Relaxed point defects in V2O5 (Pnma)

Each is one defect in a periodic cell, named by the atoms that it adds and removes. Nearby atoms may have rearranged, and its site needn't be the most stable one. Unless it was free, the lattice is the bulk crystal's, which may come from another functional.

One interstitial F atom (FO60V24, charge +3), loosely relaxed in r2SCAN+rVV10:
85
Lattice="0 0 9.8471 9.8957 0 0 0 10.6649 0" pbc="T T T"
V 3.684 4.418 0.203
V 3.692 7.983 0.212
O 4.187 6.205 0.314
O 4.174 2.55 0.445
O 0.669 2.612 0.483
O 0.611 6.201 0.465
O 0.581 9.748 0.514
O 4.296 9.779 0.519
V 3.802 0.841 0.779
V 0.712 0.862 1.114
O 7.034 2.603 1.117
V 0.692 4.421 1.084
O 6.999 6.203 1.132
V 0.686 7.957 1.113
O 7.095 9.78 1.104
O 2.414 4.448 1.469
O 2.412 8.015 1.474
O 2.405 0.779 1.824
O 4.875 0.892 2.4
O 4.88 4.428 2.394
O 4.871 7.979 2.439
O 9.759 0.876 2.463
O 9.835 4.435 2.49
O 9.856 7.969 2.537
O 7.359 0.795 3.389
O 7.377 4.423 3.354
O 7.372 8.095 3.363
O 1.999 2.746 3.649
V 5.689 0.899 3.829
V 5.672 4.462 3.781
O 1.993 6.295 3.81
V 5.674 7.974 3.819
O 5.683 2.655 4.435
O 5.642 6.209 4.424
O 9.16 2.653 4.478
O 9.125 6.213 4.538
O 5.592 9.799 4.465
O 9.274 9.76 4.574
V 8.652 0.896 4.655
V 8.594 4.45 4.671
V 8.582 7.952 4.685
V 1.166 2.702 4.997
O 2.485 9.493 4.98
O 0.693 0.879 5.25
V 1.212 6.213 5.191
O 4.398 0.926 5.312
O 0.653 4.438 5.31
O 4.36 4.437 5.298
O 4.414 7.973 5.357
O 0.537 7.965 5.487
V 0.947 9.745 5.637
V 4.238 9.782 5.838
V 4.387 2.698 5.919
O 7.752 0.881 5.97
O 7.657 4.413 5.959
V 4.308 6.216 5.958
O 7.617 8.002 5.954
O 2.585 2.687 6.182
O 2.576 6.208 6.349
O 2.553 0.106 6.799
O 4.852 9.718 7.315
O 2.55 1.219 7.362
O 0.09 2.642 7.377
O 5.049 2.693 7.37
O 0.064 6.164 7.391
O 5.033 6.187 7.379
O 0.252 9.759 7.378
O 7.522 2.602 8.397
O 7.49 6.196 8.414
O 7.577 9.778 8.382
O 2.807 4.325 8.724
O 2.828 8.12 8.725
V 9.245 2.635 8.793
V 9.209 6.176 8.802
V 9.248 9.743 8.809
F 2.533 0.675 9.339
O 9.329 0.836 9.408
O 9.284 4.399 9.417
O 9.289 7.998 9.407
O 5.602 0.845 9.469
O 5.601 4.382 9.482
O 5.629 8.004 9.455
V 6.204 2.613 9.605
V 6.163 6.189 9.627
V 6.205 9.762 9.636

One interstitial F atom (FO60V24, atomic moments summing to 0.9 μB), loosely relaxed in r2SCAN+rVV10:
85
Lattice="0 0 9.8471 9.8957 0 0 0 10.6649 0" pbc="T T T"
V 3.677 0.889 0.104
V 3.641 4.446 0.172
V 3.64 7.995 0.172
O 4.203 2.672 0.333
O 4.201 9.771 0.331
O 4.182 6.221 0.366
O 0.532 2.638 0.501
O 0.614 6.222 0.517
O 0.536 9.806 0.5
F 8.612 0.886 0.615
V 0.666 4.433 1.113
O 6.983 6.224 1.133
V 0.666 8.012 1.113
V 0.596 0.89 1.208
O 6.904 2.793 1.212
O 6.9 9.649 1.212
O 2.363 0.89 1.316
O 2.392 4.397 1.469
O 2.393 8.046 1.47
O 4.889 0.888 2.472
O 4.884 4.449 2.459
O 9.837 4.435 2.537
O 4.883 7.995 2.46
O 9.837 8.01 2.537
O 0.167 0.889 2.744
O 7.392 0.89 3.477
O 7.367 4.452 3.486
O 7.367 7.991 3.486
O 2.13 2.607 3.84
O 2.164 6.222 3.765
O 2.129 9.836 3.839
V 5.66 0.889 3.869
V 5.641 4.445 3.865
V 5.641 7.999 3.866
O 5.591 2.667 4.489
O 5.578 6.222 4.488
O 5.592 9.777 4.49
O 9.198 2.665 4.599
O 9.21 6.222 4.558
O 9.198 9.779 4.6
V 8.651 4.448 4.745
V 8.651 7.996 4.745
V 8.645 0.89 4.773
V 1.267 6.222 5.084
V 1.253 2.661 5.172
V 1.252 9.783 5.171
O 0.723 4.453 5.274
O 0.722 7.991 5.275
O 0.682 0.89 5.448
O 4.326 0.89 5.369
O 4.321 4.441 5.363
O 4.322 8.003 5.364
V 4.273 2.665 5.991
V 4.257 6.222 5.979
V 4.273 9.779 5.991
O 7.725 0.89 6.078
O 7.764 4.468 6.07
O 7.763 7.976 6.07
O 2.558 2.684 6.411
O 2.537 6.222 6.363
O 2.557 9.76 6.41
O 0.047 2.954 7.326
O 0.047 9.49 7.328
O 5.05 2.663 7.389
O 5.004 6.221 7.393
O 5.049 9.781 7.39
O 0.077 6.223 7.451
O 7.481 6.223 8.417
O 7.519 2.65 8.472
O 7.518 9.793 8.472
O 2.887 0.89 8.571
O 9.72 0.89 8.708
V 9.236 2.724 8.749
O 2.718 4.455 8.719
O 2.715 7.986 8.72
V 9.196 6.223 8.846
V 9.235 9.722 8.75
O 5.58 4.455 9.411
O 5.577 7.989 9.409
O 5.647 0.889 9.505
O 9.242 4.458 9.483
O 9.241 7.987 9.485
V 6.145 6.223 9.623
V 6.144 2.691 9.671
V 6.143 9.753 9.67

One interstitial F atom (FO60V24, charge +2, atomic moments summing to 0.8 μB), loosely relaxed in r2SCAN+rVV10:
85
Lattice="0 0 9.8471 9.8957 0 0 0 10.6649 0" pbc="T T T"
V 6.32 2.633 0.076
V 3.691 7.939 0.208
V 3.743 4.385 0.302
O 4.222 6.177 0.362
O 4.269 9.767 0.41
V 3.835 0.838 0.524
O 0.619 2.618 0.47
O 0.635 6.192 0.459
O 0.621 9.761 0.461
O 4.359 2.591 0.583
V 0.584 0.851 1.075
V 0.666 4.427 1.087
V 0.678 7.969 1.08
O 7.099 6.264 1.189
O 7.196 9.605 1.151
O 7.284 2.665 1.34
O 2.382 0.847 1.428
O 2.392 4.383 1.475
O 2.408 7.997 1.46
O 4.787 0.763 2.384
O 4.844 4.525 2.381
O 9.741 0.85 2.486
O 9.795 4.435 2.487
O 4.85 7.978 2.457
O 9.815 7.977 2.482
O 7.24 0.885 3.507
O 7.273 4.401 3.495
O 7.297 7.996 3.498
V 5.532 0.824 3.825
O 2.002 2.627 3.786
V 5.546 4.473 3.815
O 2.036 6.222 3.822
O 2.025 9.765 3.823
V 5.58 7.978 3.879
O 5.381 2.643 4.37
O 9.106 2.642 4.533
O 5.517 6.206 4.488
O 5.499 9.764 4.494
O 9.102 6.199 4.587
O 9.094 9.767 4.597
V 8.55 0.859 4.777
V 8.552 4.438 4.759
V 8.555 7.977 4.782
V 1.082 2.646 5.088
O 4.143 4.438 5.21
V 1.165 6.211 5.155
V 1.161 9.752 5.162
O 0.597 0.881 5.343
O 4.179 0.865 5.26
O 0.612 4.41 5.325
O 0.612 7.984 5.341
O 4.261 7.981 5.407
V 4.133 2.658 5.839
V 4.168 6.191 5.969
V 4.172 9.756 5.995
O 7.662 0.904 6.098
O 7.674 4.404 6.088
O 7.655 7.975 6.095
O 2.53 2.667 6.335
O 2.458 6.178 6.405
O 2.46 9.797 6.409
O 5.252 3.327 7.227
O 5.047 2.03 7.385
O 0.023 2.633 7.391
O 4.953 6.077 7.354
O 0.014 6.192 7.383
O 0.027 9.77 7.392
O 4.945 9.856 7.387
O 7.461 6.173 8.442
O 7.461 9.757 8.396
O 7.455 2.633 8.534
O 2.828 7.988 8.719
F 3.059 0.966 8.807
V 9.201 2.645 8.823
O 2.973 4.232 8.759
V 9.191 6.194 8.809
V 9.182 9.738 8.806
O 9.216 0.855 9.449
O 9.27 4.411 9.43
O 9.265 7.97 9.416
O 5.626 7.966 9.484
O 5.712 4.379 9.648
O 5.776 0.853 9.719
V 6.208 6.192 9.719
V 6.259 9.709 9.713

One interstitial F atom (FO60V24, charge +3), loosely relaxed in HSE06:
85
Lattice="0 0 9.8471 9.8957 0 0 0 10.6649 0" pbc="T T T"
V 3.696 4.41 0.159
V 3.723 7.987 0.159
O 4.192 6.203 0.261
O 4.182 2.525 0.424
O 0.664 2.61 0.491
O 0.599 6.202 0.473
O 0.605 9.76 0.493
O 4.31 9.792 0.507
V 3.793 0.838 0.765
V 0.716 0.863 1.083
V 0.699 4.427 1.071
V 0.711 7.967 1.08
O 7.013 2.623 1.165
O 6.931 6.189 1.163
O 7.069 9.748 1.165
O 2.428 4.442 1.404
O 2.436 8.004 1.394
O 2.445 0.8 1.796
O 4.913 0.888 2.384
O 9.775 0.855 2.408
O 4.899 4.441 2.433
O 9.859 4.44 2.459
O -0.001 7.995 2.481
O 4.901 7.971 2.457
O 7.369 4.463 3.441
O 7.348 0.805 3.46
O 7.365 8.052 3.462
O 1.936 2.717 3.644
V 5.674 0.9 3.812
V 5.659 4.467 3.808
O 1.945 6.332 3.802
V 5.653 7.974 3.836
O 5.646 2.656 4.412
O 5.582 6.217 4.438
O 5.563 9.798 4.433
O 9.137 2.659 4.508
O 9.125 6.224 4.598
O 9.233 9.76 4.606
V 8.636 0.905 4.727
V 8.596 4.458 4.729
V 8.569 7.961 4.772
O 2.405 9.553 4.88
V 1.142 2.699 4.987
O 4.361 0.917 5.24
V 1.188 6.228 5.166
O 0.639 0.888 5.263
O 0.665 4.438 5.284
O 4.335 4.432 5.293
O 4.352 7.996 5.331
O 0.536 7.98 5.514
V 0.938 9.756 5.602
V 4.236 9.79 5.792
V 4.357 2.691 5.869
V 4.271 6.22 5.931
O 7.779 0.892 6.037
O 7.713 4.414 6.023
O 7.652 7.998 6.044
O 2.567 2.606 6.154
O 2.552 6.212 6.313
O 2.546 0.057 6.774
O 4.926 9.763 7.202
O 2.529 1.166 7.312
O 5.05 2.654 7.275
O 5.017 6.196 7.312
O 0.072 2.66 7.419
O 0.048 6.138 7.437
O 0.245 9.768 7.374
O 7.531 2.611 8.464
O 7.494 6.181 8.478
O 7.621 9.771 8.455
O 2.863 4.312 8.683
O 2.907 8.134 8.671
V 9.25 2.639 8.82
V 9.212 6.176 8.83
V 9.282 9.747 8.802
F 2.556 0.669 9.318
O 9.358 0.838 9.404
O 9.303 4.397 9.439
O 9.339 8.003 9.386
O 5.682 0.836 9.5
O 5.601 4.365 9.497
O 5.646 8.011 9.466
V 6.22 2.603 9.66
V 6.152 6.181 9.655
V 6.228 9.766 9.696

One interstitial F atom (FO60V24, charge +2, atomic moments summing to 0.8 μB), loosely relaxed in HSE06:
85
Lattice="0 0 9.8471 9.8957 0 0 0 10.6649 0" pbc="T T T"
V 6.309 2.635 0.094
V 3.699 7.942 0.169
V 3.751 4.388 0.266
O 4.218 6.179 0.339
O 4.263 9.782 0.392
V 3.837 0.842 0.483
O 0.622 2.616 0.47
O 0.623 6.193 0.457
O 0.622 9.765 0.455
O 4.35 2.585 0.561
V 0.604 0.851 1.053
V 0.674 4.429 1.068
V 0.684 7.969 1.057
O 7.041 6.264 1.228
O 7.141 9.611 1.191
O 2.417 0.845 1.392
O 7.216 2.666 1.37
O 2.399 4.382 1.416
O 2.413 7.995 1.395
O 4.799 0.762 2.402
O 9.766 0.842 2.438
O 9.814 4.434 2.446
O 4.853 4.52 2.418
O 9.837 7.975 2.44
O 4.862 7.983 2.506
O 7.232 0.882 3.563
O 7.266 4.398 3.562
O 7.298 7.99 3.565
O 1.933 2.626 3.741
V 5.526 0.821 3.827
V 5.542 4.468 3.833
O 1.977 6.213 3.785
O 1.966 9.768 3.785
V 5.583 7.977 3.904
O 5.36 2.637 4.37
O 9.097 2.641 4.549
O 5.496 6.2 4.489
O 5.485 9.766 4.492
O 9.098 6.198 4.615
O 9.091 9.77 4.621
V 8.553 0.858 4.81
V 8.557 4.438 4.798
V 8.566 7.978 4.823
V 1.065 2.647 5.045
V 1.152 6.21 5.118
V 1.149 9.755 5.123
O 4.184 0.868 5.245
O 4.151 4.425 5.209
O 0.598 0.888 5.326
O 0.614 4.404 5.309
O 0.615 7.986 5.319
O 4.27 7.981 5.404
V 4.148 2.649 5.832
V 4.161 6.192 5.945
V 4.167 9.756 5.966
O 7.717 0.896 6.133
O 7.73 4.402 6.128
O 7.716 7.975 6.14
O 2.552 2.655 6.268
O 2.452 6.177 6.342
O 2.457 9.796 6.343
O 5.233 3.332 7.214
O 4.928 6.087 7.313
O 4.925 9.856 7.34
O 5.097 2.043 7.358
O 0.016 2.629 7.439
O -0.001 6.184 7.428
O 0.019 9.771 7.436
O 7.46 6.171 8.506
O 7.465 9.757 8.459
O 7.467 2.635 8.589
O 3.013 4.239 8.735
O 2.883 7.993 8.68
F 3.068 0.97 8.778
V 9.206 2.645 8.849
V 9.188 6.193 8.833
V 9.186 9.74 8.828
O 9.289 4.411 9.436
O 9.281 7.974 9.419
O 9.234 0.856 9.46
O 5.626 7.972 9.517
O 5.769 0.854 9.741
O 5.707 4.381 9.673
V 6.253 9.713 9.748
V 6.198 6.195 9.756

One interstitial F atom (FO60V24, charge +1), loosely relaxed in HSE06:
85
Lattice="0 0 9.8471 9.8957 0 0 0 10.6649 0" pbc="T T T"
V 3.679 8.012 0.146
V 3.708 4.466 0.18
O 4.195 9.888 0.182
O 4.248 2.645 0.32
O 0.679 2.685 0.387
O 0.638 6.238 0.447
O 4.219 6.245 0.389
O 0.64 9.782 0.439
V 0.778 0.895 0.955
V 0.7 4.459 1.033
V 0.693 8.006 1.051
O 2.576 0.98 1.176
O 7.024 9.768 1.235
O 7.072 2.697 1.289
O 7.016 6.274 1.261
O 2.423 4.447 1.402
O 2.428 8.065 1.396
O 0.114 0.903 2.374
O 9.832 4.44 2.408
O 9.849 8.01 2.438
O 4.875 7.972 2.526
O 4.893 0.833 2.55
O 4.824 4.341 2.631
O 7.35 0.857 3.569
O 1.943 2.643 3.635
O 7.311 4.376 3.563
O 7.319 7.958 3.583
O 2.018 6.215 3.735
O 2.037 9.774 3.756
V 5.623 0.813 3.933
V 5.599 7.932 3.922
V 5.617 4.365 3.991
O 5.514 6.151 4.546
O 5.537 9.71 4.537
O 5.498 2.577 4.611
O 9.131 2.648 4.557
O 9.142 6.207 4.591
O 9.155 9.766 4.604
V 8.607 0.865 4.821
V 8.607 4.444 4.795
V 8.615 7.988 4.812
V 1.132 2.653 4.972
V 1.201 6.209 5.073
V 1.204 9.76 5.086
O 0.646 4.423 5.25
O 0.673 0.891 5.281
O 0.672 7.979 5.283
O 4.255 0.821 5.358
O 4.253 7.925 5.366
O 4.431 4.333 5.579
V 4.228 6.154 6.029
V 4.205 9.674 5.976
O 7.762 0.882 6.144
V 4.186 2.529 6.05
O 7.775 4.434 6.127
O 7.793 7.989 6.147
O 2.521 2.736 6.186
O 2.498 6.132 6.305
O 2.485 9.739 6.325
O 0.03 2.678 7.404
O 9.893 6.233 7.43
O 4.938 6.259 7.43
O 4.965 9.66 7.353
O 0.002 9.773 7.424
O 5.058 2.622 7.602
O 4.112 1.602 7.816
O 7.456 6.24 8.535
O 7.467 9.812 8.507
O 7.496 2.689 8.55
F 2.319 0.543 8.675
O 2.89 4.46 8.687
O 2.832 7.951 8.676
V 9.232 2.681 8.817
V 9.188 6.235 8.836
V 9.199 9.784 8.831
O 9.29 0.901 9.431
O 9.287 4.459 9.422
O 9.266 8.014 9.441
O 5.686 0.925 9.636
O 5.661 4.471 9.63
O 5.616 8.038 9.577
V 3.709 0.944 9.705
V 6.202 9.796 9.746
V 6.238 2.71 9.808
V 6.182 6.259 9.782

One interstitial F atom (FO60V24, atomic moments summing to 0.9 μB), loosely relaxed in HSE06:
85
Lattice="0 0 9.8471 9.8957 0 0 0 10.6649 0" pbc="T T T"
V 3.682 0.888 0.074
V 3.652 4.446 0.13
V 3.653 7.996 0.129
O 4.199 2.671 0.305
O 4.176 6.221 0.335
O 4.2 9.771 0.305
O 0.521 2.639 0.499
O 0.6 6.222 0.513
O 0.525 9.805 0.496
F 8.633 0.885 0.601
V 0.668 4.434 1.095
V 0.669 8.011 1.093
V 0.606 0.89 1.187
O 6.854 2.785 1.245
O 6.924 6.221 1.168
O 6.854 9.656 1.244
O 2.364 0.888 1.261
O 2.394 4.399 1.401
O 2.395 8.044 1.401
O 4.906 0.884 2.515
O 9.849 4.439 2.496
O 4.896 4.454 2.502
O 4.897 7.995 2.506
O 9.85 8.01 2.493
O 0.191 0.886 2.701
O 7.393 0.887 3.544
O 7.368 4.454 3.547
O 7.368 7.994 3.548
O 2.112 6.22 3.725
O 2.076 2.612 3.806
O 2.078 9.836 3.807
V 5.663 0.889 3.892
V 5.643 4.445 3.887
V 5.644 7.999 3.891
O 5.576 2.667 4.489
O 5.566 6.222 4.492
O 5.579 9.777 4.494
O 9.193 2.665 4.624
O 9.208 6.223 4.583
O 9.196 9.78 4.623
V 8.655 0.889 4.814
V 8.66 4.449 4.779
V 8.661 7.997 4.78
V 1.261 6.222 5.046
V 1.241 2.663 5.135
V 1.243 9.783 5.135
O 0.724 4.453 5.251
O 0.726 7.991 5.25
O 0.688 0.89 5.422
O 4.339 0.889 5.365
O 4.335 4.441 5.359
O 4.337 8.002 5.365
V 4.271 2.665 5.968
V 4.254 6.221 5.957
V 4.272 9.78 5.971
O 7.779 0.887 6.119
O 7.816 4.472 6.103
O 7.818 7.976 6.105
O 2.555 2.683 6.348
O 2.536 6.219 6.3
O 2.556 9.763 6.349
O 5.035 2.666 7.345
O 5.035 9.782 7.349
O 0.023 2.967 7.376
O 4.987 6.217 7.351
O 0.024 9.48 7.375
O 0.057 6.219 7.497
O 2.939 0.887 8.544
O 7.515 2.654 8.529
O 7.474 6.22 8.48
O 7.516 9.792 8.528
O 9.736 0.89 8.704
O 2.773 4.456 8.676
O 2.773 7.988 8.675
V 9.224 2.729 8.775
V 9.225 9.716 8.774
V 9.187 6.222 8.871
O 5.587 4.451 9.434
O 5.587 7.991 9.433
O 5.644 0.889 9.529
O 9.249 4.459 9.495
O 9.249 7.985 9.493
V 6.136 2.686 9.711
V 6.132 6.221 9.661
V 6.137 9.758 9.709

One interstitial F atom (FO60V24, charge -1), loosely relaxed in HSE06:
85
Lattice="0 0 9.8471 9.8957 0 0 0 10.6649 0" pbc="T T T"
V 3.643 0.888 0.019
V 3.652 4.439 0.096
V 3.651 8.003 0.096
O 4.199 2.678 0.273
O 4.174 6.221 0.312
O 4.197 9.765 0.272
O 0.481 2.647 0.532
O 0.599 6.222 0.513
O 0.489 9.797 0.525
F 8.527 0.878 1.005
O 2.286 0.888 1.067
V 0.647 4.435 1.086
V 0.649 8.013 1.083
V 0.437 0.891 1.199
O 6.903 6.222 1.177
O 6.814 2.826 1.281
O 6.808 9.616 1.281
O 2.383 4.395 1.359
O 2.386 8.045 1.362
O 4.893 0.884 2.518
O 4.879 4.463 2.508
O 9.843 4.454 2.501
O 4.879 7.985 2.513
O 9.843 7.998 2.497
O 0.316 0.889 2.768
O 7.363 4.452 3.533
O 7.364 7.995 3.534
O 7.387 0.887 3.579
O 2.143 6.22 3.73
V 5.652 0.888 3.894
O 2.099 2.591 3.865
V 5.64 4.446 3.883
V 5.642 7.998 3.887
O 2.101 9.857 3.865
O 5.565 2.667 4.482
O 5.57 6.221 4.491
O 5.568 9.776 4.488
O 9.197 2.662 4.628
O 9.208 6.223 4.57
O 9.2 9.783 4.627
V 8.661 0.889 4.836
V 8.664 4.448 4.759
V 8.665 7.998 4.759
V 1.267 6.222 5.036
V 1.242 2.663 5.181
O 0.73 4.459 5.224
O 0.732 7.986 5.223
V 1.244 9.783 5.181
O 4.322 0.889 5.361
O 4.329 4.443 5.352
O 4.332 8 5.359
O 0.689 0.89 5.469
V 4.249 6.22 5.949
V 4.267 2.666 5.967
V 4.268 9.778 5.97
O 7.794 0.887 6.147
O 7.81 4.478 6.077
O 7.812 7.971 6.078
O 2.533 6.219 6.301
O 2.562 2.711 6.387
O 2.562 9.734 6.387
O 5.071 2.67 7.319
O 0.032 3.031 7.339
O 4.99 6.216 7.337
O 0.031 9.414 7.337
O 5.071 9.78 7.323
O 0.058 6.219 7.476
O 3.023 0.889 8.426
O 7.477 6.221 8.488
O 7.548 2.632 8.585
O 2.788 4.456 8.631
O 2.783 7.987 8.634
O 7.549 9.813 8.587
V 9.289 2.634 8.735
V 9.29 9.81 8.734
O 9.745 0.891 8.75
V 9.203 6.221 8.861
O 5.587 4.454 9.414
O 5.585 7.988 9.412
O 9.28 4.455 9.469
O 9.281 7.989 9.466
O 5.665 0.889 9.564
V 6.153 2.681 9.721
V 6.133 6.222 9.656
V 6.152 9.764 9.72

One interstitial Zn atom (O60V24Zn, charge +2), loosely relaxed in r2SCAN+rVV10:
85
Lattice="0 0 9.8471 9.8957 0 0 0 10.6649 0" pbc="T T T"
V 3.705 0.834 0.004
V 3.703 4.496 0.002
O 0.573 2.665 0.335
O 4.223 2.666 0.296
V 3.68 7.998 0.257
O 0.669 6.204 0.405
O 4.204 6.195 0.42
O 0.669 9.791 0.406
O 4.205 9.801 0.424
V 0.661 0.895 0.973
V 0.661 4.435 0.972
V 0.688 7.997 1.041
O 7.046 2.668 1.053
O 7.059 6.155 1.135
O 7.063 9.839 1.137
O 2.429 1.108 1.317
O 2.429 4.224 1.317
O 2.389 7.998 1.51
O 9.854 0.941 2.403
Zn 3.331 2.666 2.369
O 9.854 4.391 2.402
O 4.855 7.995 2.434
O 9.775 7.998 2.417
O 4.754 1.207 2.671
O 4.753 4.127 2.673
O 7.344 0.935 3.437
O 7.343 4.395 3.437
O 7.331 7.997 3.431
O 2.137 6.093 3.735
O 2.138 9.901 3.733
V 5.621 7.997 3.837
O 2.126 2.666 3.868
V 5.684 0.928 3.987
V 5.685 4.402 3.989
O 5.556 6.197 4.46
O 9.207 6.205 4.474
O 5.553 9.798 4.455
O 9.207 9.79 4.473
O 9.167 2.665 4.597
V 8.662 7.997 4.649
V 8.634 0.874 4.719
O 5.711 2.665 4.729
V 8.634 4.455 4.719
V 1.256 6.21 5.058
V 1.257 9.786 5.057
V 1.212 2.666 5.236
O 0.741 7.998 5.159
O 0.67 0.9 5.325
O 0.669 4.43 5.327
O 4.32 7.997 5.328
O 4.37 0.904 5.483
O 4.371 4.426 5.486
O 7.693 0.805 6.006
O 7.692 4.524 6.006
V 4.258 6.244 5.998
O 7.823 7.998 6.001
V 4.257 9.751 5.996
V 4.283 2.664 6.111
O 2.528 6.246 6.329
O 2.527 9.75 6.328
O 2.527 2.665 6.429
O 0.057 2.664 7.29
O 0.038 6.257 7.32
O 0.037 9.739 7.32
O 4.981 6.312 7.421
O 4.981 9.686 7.418
O 4.982 2.663 7.543
O 7.471 2.664 8.312
O 7.476 6.269 8.396
O 7.476 9.727 8.397
O 2.808 0.763 8.542
O 2.803 4.567 8.543
V 9.183 2.665 8.7
V 9.212 6.237 8.743
V 9.212 9.759 8.744
O 2.8 8 8.777
O 9.245 0.879 9.337
O 9.246 4.451 9.335
O 5.615 0.875 9.401
O 5.613 4.456 9.397
O 9.29 7.997 9.391
O 5.62 7.998 9.548
V 6.174 2.666 9.568
V 6.199 6.229 9.646
V 6.201 9.767 9.649

One interstitial Zn atom (O60V24Zn), loosely relaxed in r2SCAN+rVV10:
85
Lattice="0 0 9.8471 9.8957 0 0 0 10.6649 0" pbc="T T T"
V 3.711 0.905 0.106
V 3.732 4.471 0.226
V 3.733 8.001 0.227
O 0.722 2.664 0.299
O 4.254 2.665 0.332
O 0.722 9.798 0.301
O 4.254 9.806 0.327
O 0.639 6.231 0.46
O 4.311 6.235 0.466
V 0.805 0.897 0.9
O 7.094 2.475 1.024
V 0.706 4.436 1.019
V 0.706 8.022 1.021
O 7.09 10.006 1.028
O 7.16 6.235 1.18
O 2.453 0.9 1.433
O 2.419 4.422 1.45
O 2.42 8.048 1.451
Zn 7.848 0.91 1.814
O 9.759 0.903 2.257
O 9.823 4.336 2.413
O 9.825 8.124 2.416
O 4.938 0.9 2.513
O 4.883 4.392 2.465
O 4.883 8.073 2.464
O 7.352 4.377 3.479
O 7.352 8.088 3.473
O 7.358 0.902 3.679
O 2.174 6.223 3.721
O 2.128 2.605 3.814
O 2.141 9.868 3.819
V 5.633 4.446 3.879
V 5.634 8.019 3.878
V 5.569 0.899 3.985
O 9.211 6.233 4.433
O 5.59 6.233 4.467
O 5.576 2.675 4.564
O 9.185 2.655 4.591
O 5.579 9.789 4.563
O 9.191 9.814 4.583
V 8.661 4.466 4.716
V 8.664 8.004 4.708
V 8.692 0.901 4.974
V 1.268 6.231 5.034
V 1.248 2.684 5.143
V 1.253 9.782 5.142
O 0.714 4.464 5.241
O 0.72 8.002 5.228
O 0.706 0.9 5.414
O 4.315 4.462 5.375
O 4.312 8.006 5.37
O 4.296 0.9 5.465
V 4.264 2.71 6.047
V 4.256 6.235 5.985
O 7.801 7.939 6.046
V 4.263 9.755 6.045
O 7.796 4.532 6.054
O 7.782 0.891 6.279
O 2.521 6.233 6.323
O 2.547 2.724 6.401
O 2.547 9.739 6.405
O 0.089 2.748 7.284
O 0.088 9.71 7.286
O 0.044 6.236 7.364
O 4.981 6.235 7.41
O 5.018 2.749 7.47
O 5.02 9.713 7.466
O 7.503 2.716 8.332
O 7.503 9.741 8.337
O 7.482 6.231 8.429
O 2.71 0.902 8.704
V 9.251 2.706 8.704
O 2.872 4.53 8.731
O 2.872 7.934 8.733
V 9.251 9.761 8.706
V 9.213 6.235 8.787
O 5.609 0.902 9.278
O 9.274 0.9 9.307
O 9.265 4.446 9.393
O 9.264 8.019 9.399
V 6.174 2.676 9.498
O 5.704 4.445 9.506
O 5.706 8.02 9.51
V 6.174 9.791 9.502
V 6.239 6.233 9.723

One interstitial Zn atom (O60V24Zn, charge +1, atomic moments summing to 1 μB), loosely relaxed in r2SCAN+rVV10:
85
Lattice="0 0 9.8471 9.8957 0 0 0 10.6649 0" pbc="T T T"
V 3.68 7.999 0.242
O 0.58 2.665 0.333
O 4.219 2.666 0.296
O 0.671 6.205 0.403
O 4.204 6.197 0.422
O 0.67 9.791 0.404
O 4.206 9.8 0.423
V 0.657 0.896 0.977
V 0.657 4.434 0.976
V 0.686 7.997 1.043
O 7.042 2.668 1.055
O 7.054 6.157 1.141
O 7.057 9.836 1.142
O 2.428 1.088 1.314
O 2.428 4.244 1.314
O 2.39 7.999 1.496
Zn 3.327 2.666 2.345
O 9.852 0.943 2.411
O 9.853 4.388 2.41
O 4.859 7.996 2.434
O 9.781 7.997 2.428
O 4.756 1.21 2.672
O 4.755 4.123 2.673
O 7.344 0.933 3.446
O 7.344 4.399 3.446
O 7.332 7.997 3.436
O 2.141 6.102 3.734
O 2.141 9.892 3.733
V 5.621 7.997 3.84
O 2.135 2.666 3.856
V 5.681 0.929 3.991
V 5.682 4.4 3.992
O 5.563 6.199 4.463
O 9.206 6.207 4.472
O 5.562 9.795 4.459
O 9.206 9.788 4.471
O 9.17 2.665 4.592
V 8.642 0.876 4.721
O 5.715 2.665 4.732
V 8.642 4.455 4.722
V 8.666 7.998 4.651
V 1.254 6.208 5.056
V 1.254 9.786 5.054
V 1.217 2.664 5.223
O 0.737 7.997 5.171
O 0.674 0.891 5.333
O 0.673 4.437 5.334
O 4.316 7.997 5.322
O 4.363 0.899 5.477
O 4.363 4.432 5.48
O 7.7 0.81 6.01
O 7.699 4.519 6.01
V 4.259 6.242 5.994
O 7.824 7.998 6.003
V 4.258 9.754 5.992
V 4.287 2.665 6.113
O 2.529 6.249 6.325
O 2.528 9.747 6.323
O 2.53 2.665 6.415
O 0.059 2.664 7.292
O 0.036 6.258 7.325
O 0.035 9.739 7.326
O 4.98 6.31 7.42
O 4.98 9.687 7.418
O 4.982 2.662 7.551
O 7.473 2.664 8.318
O 7.475 6.266 8.403
O 7.475 9.728 8.403
O 2.794 0.762 8.536
O 2.792 4.568 8.537
V 9.187 2.666 8.704
V 9.211 6.237 8.75
O 2.793 7.999 8.764
V 9.211 9.76 8.751
O 9.239 0.88 9.339
O 9.239 4.451 9.338
O 5.62 0.873 9.398
O 5.619 4.457 9.395
O 9.281 7.998 9.394
O 5.625 7.998 9.541
V 6.172 2.665 9.566
V 6.192 6.227 9.65
V 6.194 9.767 9.652
V 3.702 0.837 9.839
V 3.701 4.495 9.839
